Relaxed surfaces of GeSnNi2Mn2Co2 (R-3m)

Miller indices refer to the conventional cell with roughly a = 4.2 Å, c = 20.4 Å. A slab's termination, or an adsorbate's site, needn't be the most stable one. Unless it was free, the lattice is the bulk crystal's, which may come from another functional.

A (01-18) slab (10 Co, 5 Ge, 10 Mn, 10 Ni and 5 Sn atoms, net moment 56.3 μB), relaxed in r2SCAN:
40
Lattice="4.1515 0 0 0 11.7679 0 0 0 22.8304" pbc="T T F"
Sn 2.076 3.047 6.935
Mn 2.076 0.054 7.145
Ni 0 1.642 7.344
Mn 2.076 5.926 7.312
Ge 2.076 8.744 7.309
Co 0 10.126 7.278
Ni 0 4.465 7.429
Co 0 7.398 7.396
Sn 0 0.036 9.262
Ni 2.076 1.628 9.326
Ge 0 5.887 9.345
Ni 2.076 10.275 9.251
Mn 0 3.031 9.407
Co 2.076 4.441 9.38
Co 2.076 7.304 9.369
Mn 0 8.791 9.364
Mn 2.076 0.122 11.407
Co 0 1.54 11.424
Ge 2.076 2.98 11.415
Co 0 4.421 11.406
Mn 2.076 5.839 11.423
Ni 0 7.268 11.369
Sn 2.076 8.864 11.415
Ni 0 10.46 11.461
Mn 0 2.93 13.424
Ge 0 0.074 13.486
Co 2.076 1.52 13.451
Ni 2.076 4.333 13.504
Mn 0 8.938 13.467
Co 2.076 10.425 13.461
Sn 0 5.924 13.569
Ni 2.076 7.454 13.579
Ni 0 1.495 15.401
Co 0 10.331 15.434
Mn 2.076 0.035 15.518
Ni 0 4.318 15.487
Ge 2.076 8.984 15.521
Co 0 7.602 15.553
Mn 2.076 5.907 15.685
Sn 2.076 2.914 15.896

A (11-20) slab (10 Co, 5 Ge, 10 Mn, 10 Ni and 5 Sn atoms, net moment 55.9 μB), relaxed in r2SCAN:
40
Lattice="7.1906 0 0 2.3969 6.8237 0 0 0 22.583" pbc="T T F"
Sn 4.794 3.412 6.739
Mn 2.402 1.69 7.093
Mn 7.185 5.134 7.093
Ni 7.102 2.386 7.226
Ni 2.486 4.438 7.226
Ge 0 0 7.258
Co 4.836 0.858 7.274
Co 4.751 5.966 7.274
Sn 1.198 3.412 9.137
Ge 3.595 0 9.201
Ni 3.649 2.509 9.163
Ni 5.939 4.315 9.163
Co 1.22 0.821 9.265
Mn 5.997 1.655 9.274
Mn 3.59 5.168 9.274
Co 8.368 6.003 9.265
Ge 0 0 11.292
Co 4.789 0.78 11.292
Mn 2.447 1.682 11.292
Ni 7.253 2.494 11.292
Sn 4.794 3.412 11.292
Ni 2.335 4.329 11.292
Mn 7.14 5.142 11.292
Co 4.799 6.043 11.292
Co 1.22 0.821 13.318
Mn 5.997 1.655 13.309
Mn 3.59 5.168 13.309
Co 8.368 6.003 13.318
Ge 3.595 0 13.382
Ni 3.649 2.509 13.42
Sn 1.198 3.412 13.446
Ni 5.939 4.315 13.42
Ge 0 0 15.325
Co 4.836 0.858 15.309
Co 4.751 5.966 15.309
Ni 7.102 2.386 15.357
Ni 2.486 4.438 15.357
Mn 2.402 1.69 15.49
Mn 7.185 5.134 15.49
Sn 4.794 3.412 15.844

A (0001) slab (8 Co, 4 Ge, 8 Mn, 8 Ni and 4 Sn atoms, net moment 42.1 μB), relaxed in r2SCAN:
32
Lattice="4.1515 0 0 0 7.1906 0 0 0 27.9274" pbc="T T F"
Sn 0 0.06 7.178
Ni 2.076 1.195 8.234
Ni 0 4.822 8.227
Mn 2.076 5.99 8.836
Mn 0 2.394 8.902
Co 2.076 3.604 9.691
Co 0 7.18 9.794
Ge 2.076 1.216 10.559
Ge 0 4.777 10.565
Co 2.076 6.001 11.344
Co 0 2.394 11.37
Mn 0 0.001 12.222
Mn 2.076 3.602 12.161
Ni 2.076 1.205 12.994
Ni 0 4.792 13.001
Sn 0 2.401 13.972
Sn 2.076 5.988 13.956
Ni 2.076 3.597 14.926
Ni 0 7.184 14.933
Mn 2.076 1.197 15.705
Mn 0 4.787 15.766
Co 0 2.388 16.584
Co 2.076 5.995 16.558
Ge 2.076 3.612 17.362
Ge 0 7.173 17.368
Co 2.076 1.209 18.133
Co 0 4.785 18.236
Mn 2.076 5.995 19.025
Mn 0 2.399 19.092
Ni 0 0.004 19.694
Ni 2.076 3.567 19.7
Sn 2.076 1.138 20.749

A (10-11) slab (12 Co, 6 Ge, 12 Mn, 12 Ni and 6 Sn atoms, net moment 68.9 μB), relaxed in r2SCAN:
48
Lattice="7.2324 0 0 2.383 7.9537 0 0 0 24.9034" pbc="T T F"
Ge 2.449 7.938 7.371
Ni 1.215 3.964 7.53
Ni 5.085 0.641 7.82
Mn 2.377 1.437 7.996
Mn 3.459 5.465 8.011
Co 7.271 2.067 8.511
Co 8.47 6.229 8.522
Sn 4.836 2.99 8.629
Sn 5.954 6.781 8.65
Co 2.407 3.612 9.433
Co 3.612 7.573 9.483
Mn 7.211 4.344 9.69
Mn 6.116 0.344 9.917
Ni 3.57 1.102 10.202
Ni 4.699 5.083 10.229
Ge 1.193 1.8 10.688
Ge 2.38 5.794 10.737
Ni 6.046 2.551 11.027
Ni 7.24 6.476 11.042
Mn 3.58 3.266 11.586
Mn 4.792 7.224 11.611
Co 1.221 3.966 11.964
Co 2.447 7.936 12.06
Sn 4.808 0.726 12.452
Sn 5.999 4.703 12.452
Co 2.319 1.471 12.844
Co 3.545 5.441 12.939
Mn 7.206 2.183 13.293
Mn 8.419 6.14 13.317
Ni 4.758 2.93 13.862
Ni 5.953 6.855 13.877
Ge 2.386 3.612 14.167
Ge 3.573 7.606 14.216
Ni 6.046 0.351 14.701
Ni 7.299 4.323 14.675
Mn 3.499 1.109 14.986
Mn 4.788 5.063 15.214
Co 1.155 1.834 15.42
Co 2.359 5.795 15.47
Sn 6.044 2.626 16.253
Sn 7.163 6.417 16.274
Co 3.528 3.178 16.381
Co 4.727 7.339 16.393
Mn 0.006 0.016 16.907
Mn 1.307 3.941 16.893
Ni 4.53 0.812 17.084
Ni 3.551 5.442 17.374
Ge 2.317 1.468 17.532

A (01-18) slab (8 Co, 4 Ge, 8 Mn, 8 Ni and 4 Sn atoms, net moment 39.8 μB), relaxed in RPBE:
32
Lattice="4.2032 0 0 0 11.9312 0 0 0 20.9246" pbc="T T F"
Sn 2.102 3.166 6.946
Mn 2.102 11.836 7.172
Ni 0 1.678 7.35
Mn 2.102 6.123 7.348
Ge 2.102 8.845 7.257
Ni 0 4.662 7.478
Co 0 10.136 7.458
Co 0 7.553 7.6
Sn 0 0.026 9.305
Ni 2.102 1.714 9.29
Ni 2.102 10.315 9.295
Mn 0 3.12 9.418
Co 2.102 4.566 9.404
Ge 0 6.011 9.518
Co 2.102 7.451 9.482
Mn 0 8.918 9.582
Mn 2.102 0.137 11.343
Co 0 1.604 11.443
Ge 2.102 3.044 11.406
Co 0 4.489 11.52
Mn 2.102 5.935 11.507
Ni 0 7.341 11.635
Sn 2.102 9.028 11.62
Ni 0 10.671 11.629
Co 2.102 1.502 13.324
Ni 2.102 4.393 13.446
Co 2.102 10.85 13.467
Mn 0 2.932 13.577
Ni 2.102 7.377 13.575
Ge 0 0.21 13.668
Mn 0 9.15 13.753
Sn 0 5.889 13.979

A (01-18) slab with C added as an adsorbate (1 C, 16 Co, 8 Ge, 16 Mn, 16 Ni and 8 Sn atoms, net moment 77.8 μB), relaxed in RPBE with the first 32 atoms held:
65
Lattice="8.4065 0 0 0 11.9312 0 0 0 20.9246" pbc="T T F"
Sn 2.102 3.166 5.696
Sn 6.305 3.166 5.696
Mn 2.102 11.836 5.922
Mn 6.305 11.836 5.922
Ge 2.102 8.845 6.007
Ge 6.305 8.845 6.007
Ni 0 1.678 6.1
Ni 4.203 1.678 6.1
Mn 2.102 6.123 6.098
Mn 6.305 6.123 6.098
Ni 0 4.662 6.228
Ni 4.203 4.662 6.228
Co 0 10.136 6.208
Co 4.203 10.136 6.208
Co 0 7.553 6.35
Co 4.203 7.553 6.35
Ni 2.102 1.714 8.04
Ni 6.305 1.714 8.04
Ni 2.102 10.315 8.045
Ni 6.305 10.315 8.045
Sn 0 0.026 8.055
Sn 4.203 0.026 8.055
Mn 0 3.12 8.168
Mn 4.203 3.12 8.168
Co 2.102 4.566 8.154
Co 6.305 4.566 8.154
Co 2.102 7.451 8.232
Co 6.305 7.451 8.232
Ge 0 6.011 8.268
Ge 4.203 6.011 8.268
Mn 0 8.918 8.332
Mn 4.203 8.918 8.332
Mn 6.304 0.121 10.099
Mn 2.102 0.151 10.099
Ge 6.305 3.038 10.147
Ge 2.101 3.053 10.145
Co -0.001 1.603 10.188
Co 4.204 1.603 10.188
Co 4.207 4.489 10.263
Co 8.403 4.489 10.263
Mn 2.102 5.934 10.266
Mn 6.305 5.944 10.262
Sn 2.102 9.024 10.323
Ni 0.006 7.353 10.406
Ni 4.199 7.354 10.402
Sn 6.306 9.035 10.405
Ni 0.016 10.663 10.412
Ni 4.188 10.661 10.409
Co 2.1 1.544 12.066
Co 6.303 1.503 12.073
Ni 2.1 4.386 12.194
Ni 6.303 4.366 12.186
Co 6.303 10.861 12.239
Mn 4.207 2.93 12.318
Mn 8.4 2.93 12.317
Ni 6.303 7.379 12.345
Co 2.094 10.872 12.31
Ge 0.004 0.222 12.409
Ge 4.193 0.22 12.403
Ni 2.098 7.32 12.427
Mn 0.082 9.161 12.573
Mn 4.114 9.165 12.574
Sn 4.223 5.856 12.711
Sn 8.382 5.854 12.714
C 2.1 9.137 12.897

A (01-18) slab with O added as an adsorbate (16 Co, 8 Ge, 16 Mn, 16 Ni, 1 O and 8 Sn atoms, net moment 79.7 μB), relaxed in RPBE with the first 32 atoms held:
65
Lattice="8.4065 0 0 0 11.9312 0 0 0 20.9246" pbc="T T F"
Sn 2.102 3.166 5.696
Sn 6.305 3.166 5.696
Mn 2.102 11.836 5.922
Mn 6.305 11.836 5.922
Ge 2.102 8.845 6.007
Ge 6.305 8.845 6.007
Ni 0 1.678 6.1
Ni 4.203 1.678 6.1
Mn 2.102 6.123 6.098
Mn 6.305 6.123 6.098
Ni 0 4.662 6.228
Ni 4.203 4.662 6.228
Co 0 10.136 6.208
Co 4.203 10.136 6.208
Co 0 7.553 6.35
Co 4.203 7.553 6.35
Ni 2.102 1.714 8.04
Ni 6.305 1.714 8.04
Ni 2.102 10.315 8.045
Ni 6.305 10.315 8.045
Sn 0 0.026 8.055
Sn 4.203 0.026 8.055
Mn 0 3.12 8.168
Mn 4.203 3.12 8.168
Co 2.102 4.566 8.154
Co 6.305 4.566 8.154
Co 2.102 7.451 8.232
Co 6.305 7.451 8.232
Ge 0 6.011 8.268
Ge 4.203 6.011 8.268
Mn 0 8.918 8.332
Mn 4.203 8.918 8.332
Mn 2.102 0.136 10.108
Mn 6.305 0.116 10.105
Ge 6.305 3.042 10.142
Ge 2.102 3.051 10.147
Co 4.206 1.602 10.186
Co 8.403 1.602 10.186
Co 4.205 4.491 10.264
Co 8.405 4.491 10.264
Mn 2.102 5.938 10.262
Mn 6.305 5.952 10.269
Sn 2.102 9.029 10.311
Ni 0.009 7.372 10.411
Ni 4.194 7.372 10.411
Sn 6.305 9.036 10.416
Ni 0.014 10.643 10.415
Ni 4.19 10.643 10.415
Co 2.102 1.535 12.059
Co 6.305 1.517 12.07
Ni 2.102 4.403 12.196
Ni 6.305 4.366 12.182
Mn 0.001 2.936 12.32
Mn 4.202 2.936 12.32
Co 6.305 10.849 12.255
Co 2.102 10.887 12.276
Ge 4.206 0.235 12.394
Ge 8.404 0.235 12.394
Ni 2.102 7.313 12.354
Ni 6.305 7.402 12.363
Mn 0.13 9.169 12.637
Mn 4.073 9.169 12.637
Sn 4.229 5.865 12.714
Sn 8.381 5.865 12.714
O 2.102 9.149 13.26

A (01-18) slab with O added as an adsorbate (16 Co, 8 Ge, 16 Mn, 16 Ni, 1 O and 8 Sn atoms, net moment 77.8 μB), relaxed in RPBE with the first 32 atoms held:
65
Lattice="8.4065 0 0 0 11.9312 0 0 0 20.9246" pbc="T T F"
Sn 2.102 3.166 5.696
Sn 6.305 3.166 5.696
Mn 2.102 11.836 5.922
Mn 6.305 11.836 5.922
Ge 2.102 8.845 6.007
Ge 6.305 8.845 6.007
Ni 0 1.678 6.1
Ni 4.203 1.678 6.1
Mn 2.102 6.123 6.098
Mn 6.305 6.123 6.098
Ni 0 4.662 6.228
Ni 4.203 4.662 6.228
Co 0 10.136 6.208
Co 4.203 10.136 6.208
Co 0 7.553 6.35
Co 4.203 7.553 6.35
Ni 2.102 1.714 8.04
Ni 6.305 1.714 8.04
Ni 2.102 10.315 8.045
Ni 6.305 10.315 8.045
Sn 0 0.026 8.055
Sn 4.203 0.026 8.055
Mn 0 3.12 8.168
Mn 4.203 3.12 8.168
Co 2.102 4.566 8.154
Co 6.305 4.566 8.154
Co 2.102 7.451 8.232
Co 6.305 7.451 8.232
Ge 0 6.011 8.268
Ge 4.203 6.011 8.268
Mn 0 8.918 8.332
Mn 4.203 8.918 8.332
Mn 6.302 0.114 10.109
Mn 2.1 0.152 10.121
Ge 6.303 3.042 10.139
Ge 2.099 3.053 10.147
Co 4.2 1.602 10.188
Co 8.404 1.602 10.187
Co 4.204 4.492 10.262
Co 8.401 4.492 10.263
Mn 2.1 5.934 10.258
Mn 6.302 5.953 10.268
Sn 2.1 9.034 10.309
Ni 0.01 7.368 10.408
Ni 4.188 7.37 10.409
Sn 6.303 9.04 10.396
Ni 0.021 10.646 10.429
Ni 4.177 10.645 10.428
Co 2.098 1.544 12.081
Co 6.3 1.526 12.07
Ni 2.097 4.401 12.193
Ni 6.3 4.364 12.182
Mn 4.201 2.944 12.318
Mn 8.4 2.943 12.316
Ni 2.095 7.322 12.333
Co 6.302 10.831 12.252
Ge 4.217 0.24 12.393
Ge 8.383 0.242 12.392
Ni 6.301 7.429 12.359
Co 2.096 10.898 12.381
Mn 0.095 9.113 12.616
Mn 4.1 9.115 12.617
Sn 4.228 5.871 12.711
Sn 8.371 5.869 12.714
O 2.096 9.191 13.248

A (01-18) slab (16 Co, 8 Ge, 16 Mn, 16 Ni and 8 Sn atoms, net moment 80.1 μB), relaxed in RPBE with the first 32 atoms held:
64
Lattice="8.4065 0 0 0 11.9312 0 0 0 20.9246" pbc="T T F"
Sn 2.102 3.166 5.696
Sn 6.305 3.166 5.696
Mn 2.102 11.836 5.922
Mn 6.305 11.836 5.922
Ge 2.102 8.845 6.007
Ge 6.305 8.845 6.007
Ni 0 1.678 6.1
Ni 4.203 1.678 6.1
Mn 2.102 6.123 6.098
Mn 6.305 6.123 6.098
Ni 0 4.662 6.228
Ni 4.203 4.662 6.228
Co 0 10.136 6.208
Co 4.203 10.136 6.208
Co 0 7.553 6.35
Co 4.203 7.553 6.35
Ni 2.102 1.714 8.04
Ni 6.305 1.714 8.04
Ni 2.102 10.315 8.045
Ni 6.305 10.315 8.045
Sn 0 0.026 8.055
Sn 4.203 0.026 8.055
Mn 0 3.12 8.168
Mn 4.203 3.12 8.168
Co 2.102 4.566 8.154
Co 6.305 4.566 8.154
Co 2.102 7.451 8.232
Co 6.305 7.451 8.232
Ge 0 6.011 8.268
Ge 4.203 6.011 8.268
Mn 0 8.918 8.332
Mn 4.203 8.918 8.332
Mn 2.101 0.137 10.092
Mn 6.304 0.137 10.093
Co -0.001 1.603 10.193
Co 4.203 1.603 10.193
Ge 2.101 3.042 10.16
Ge 6.304 3.042 10.16
Co 0 4.488 10.27
Co 4.203 4.488 10.27
Mn 2.101 5.933 10.255
Mn 6.304 5.934 10.256
Ni 0 7.342 10.39
Ni 4.203 7.342 10.39
Sn 2.101 9.03 10.372
Sn 6.304 9.03 10.372
Ni 0 10.673 10.383
Ni 4.203 10.673 10.383
Co 2.101 1.501 12.076
Co 6.304 1.501 12.077
Ni 2.101 4.398 12.199
Ni 6.304 4.396 12.199
Co 2.101 10.855 12.216
Co 6.304 10.855 12.216
Mn 0 2.931 12.324
Mn 4.202 2.931 12.324
Ni 2.101 7.369 12.323
Ni 6.304 7.371 12.324
Ge 4.203 0.211 12.424
Ge 8.405 0.211 12.424
Mn 0 9.151 12.503
Mn 4.202 9.151 12.503
Sn 4.203 5.887 12.732
Sn 8.405 5.887 12.732
